Relaxed surfaces of Pt5SnBi (I4/mmm)

Miller indices refer to the conventional cell with roughly a = 4.0 Å, c = 31.1 Å. A slab's termination, or an adsorbate's site, needn't be the most stable one. Unless it was free, the lattice is the bulk crystal's, which may come from another functional.

A (001) slab (2 Bi, 10 Pt and 2 Sn atoms), relaxed in r2SCAN:
14
Lattice="3.991 0 0 0 3.991 0 0 0 27.7263" pbc="T T F"
Bi 0 0 7.339
Pt 1.995 1.995 7.881
Pt 1.995 0 9.813
Pt 0 1.995 9.813
Sn 0 0 11.793
Pt 1.995 1.995 11.858
Pt 1.995 0 13.863
Pt 0 1.995 13.863
Sn 0 0 15.934
Pt 1.995 1.995 15.868
Pt 1.995 0 17.913
Pt 0 1.995 17.913
Pt 1.995 1.995 19.845
Bi 0 0 20.387

A (001) slab with O added as an adsorbate (4 Bi, 1 O, 20 Pt and 4 Sn atoms), relaxed in r2SCAN with the first 20 atoms held:
29
Lattice="3.991 3.991 0 -3.991 3.991 0 0 0 27.7263" pbc="T T F"
Bi 0 0 6.089
Bi 0 3.991 6.089
Pt -1.995 1.995 6.631
Pt 1.995 1.995 6.631
Pt 0 1.995 8.563
Pt -1.995 3.991 8.563
Pt 1.995 3.991 8.563
Pt 0 5.986 8.563
Sn 0 0 10.543
Sn 0 3.991 10.543
Pt -1.995 1.995 10.608
Pt 1.995 1.995 10.608
Pt 0 1.995 12.613
Pt -1.995 3.991 12.613
Pt 1.995 3.991 12.613
Pt 0 5.986 12.613
Pt -1.995 1.995 14.618
Pt 1.995 1.995 14.618
Sn 0 0 14.684
Sn 0 3.991 14.684
Pt 1.989 3.979 16.633
Pt -0.012 5.98 16.633
Pt 0.002 1.985 16.708
Pt -2.006 3.993 16.708
Pt 2.073 2.073 18.593
Pt 1.937 5.928 18.585
Bi -0.07 3.921 19.077
Bi 3.97 3.97 19.237
O 1.268 1.268 20.286

A (001) slab with O added as an adsorbate (4 Bi, 1 O, 20 Pt and 4 Sn atoms), relaxed in r2SCAN with the first 20 atoms held:
29
Lattice="3.991 3.991 0 -3.991 3.991 0 0 0 27.7263" pbc="T T F"
Bi 0 0 6.089
Bi 0 3.991 6.089
Pt -1.995 1.995 6.631
Pt 1.995 1.995 6.631
Pt 0 1.995 8.563
Pt -1.995 3.991 8.563
Pt 1.995 3.991 8.563
Pt 0 5.986 8.563
Sn 0 0 10.543
Sn 0 3.991 10.543
Pt -1.995 1.995 10.608
Pt 1.995 1.995 10.608
Pt 0 1.995 12.613
Pt -1.995 3.991 12.613
Pt 1.995 3.991 12.613
Pt 0 5.986 12.613
Pt -1.995 1.995 14.618
Pt 1.995 1.995 14.618
Sn 0 0 14.684
Sn 0 3.991 14.684
Pt 1.995 3.979 16.545
Pt -0.051 2.042 16.65
Pt 0.051 6.033 16.65
Pt -1.995 4.115 16.994
Pt 1.995 2.314 18.586
Pt 1.995 5.55 18.668
Bi -3.69 3.718 19.247
Bi -0.301 3.718 19.247
O -1.995 4.986 20.186

A (001) slab with OH added as an adsorbate (4 Bi, 1 H, 1 O, 20 Pt and 4 Sn atoms), relaxed in r2SCAN with the first 20 atoms held:
30
Lattice="3.991 3.991 0 -3.991 3.991 0 0 0 27.7263" pbc="T T F"
Bi 0 0 6.089
Bi 0 3.991 6.089
Pt -1.995 1.995 6.631
Pt 1.995 1.995 6.631
Pt 0 1.995 8.563
Pt -1.995 3.991 8.563
Pt 1.995 3.991 8.563
Pt 0 5.986 8.563
Sn 0 0 10.543
Sn 0 3.991 10.543
Pt -1.995 1.995 10.608
Pt 1.995 1.995 10.608
Pt 0 1.995 12.613
Pt -1.995 3.991 12.613
Pt 1.995 3.991 12.613
Pt 0 5.986 12.613
Pt -1.995 1.995 14.618
Pt 1.995 1.995 14.618
Sn 0 0 14.684
Sn 0 3.991 14.684
Pt 0.012 1.994 16.652
Pt -1.984 4.013 16.654
Pt 1.993 3.992 16.686
Pt 0.008 6.001 16.668
Pt -1.907 2.109 18.593
Pt 2.052 2.072 18.62
Bi 0.131 4.121 19.084
Bi 0.031 0.051 19.163
O -2.301 5.286 20.607
H 1.37 2.012 21.167

A (001) slab with OH added as an adsorbate (4 Bi, 1 H, 1 O, 20 Pt and 4 Sn atoms), relaxed in r2SCAN with the first 20 atoms held:
30
Lattice="3.991 3.991 0 -3.991 3.991 0 0 0 27.7263" pbc="T T F"
Bi 0 0 6.089
Bi 0 3.991 6.089
Pt -1.995 1.995 6.631
Pt 1.995 1.995 6.631
Pt 0 1.995 8.563
Pt -1.995 3.991 8.563
Pt 1.995 3.991 8.563
Pt 0 5.986 8.563
Sn 0 0 10.543
Sn 0 3.991 10.543
Pt -1.995 1.995 10.608
Pt 1.995 1.995 10.608
Pt 0 1.995 12.613
Pt -1.995 3.991 12.613
Pt 1.995 3.991 12.613
Pt 0 5.986 12.613
Pt -1.995 1.995 14.618
Pt 1.995 1.995 14.618
Sn 0 0 14.684
Sn 0 3.991 14.684
Pt 1.998 3.99 16.649
Pt -0.002 5.99 16.648
Pt 0.002 1.991 16.652
Pt -1.999 3.993 16.652
Pt -1.994 5.986 18.575
Pt 1.992 5.985 18.561
Bi -0.001 3.984 19.06
Bi -0.015 7.962 19.528
O -0.125 7.848 21.63
H -3.488 4.456 22.051
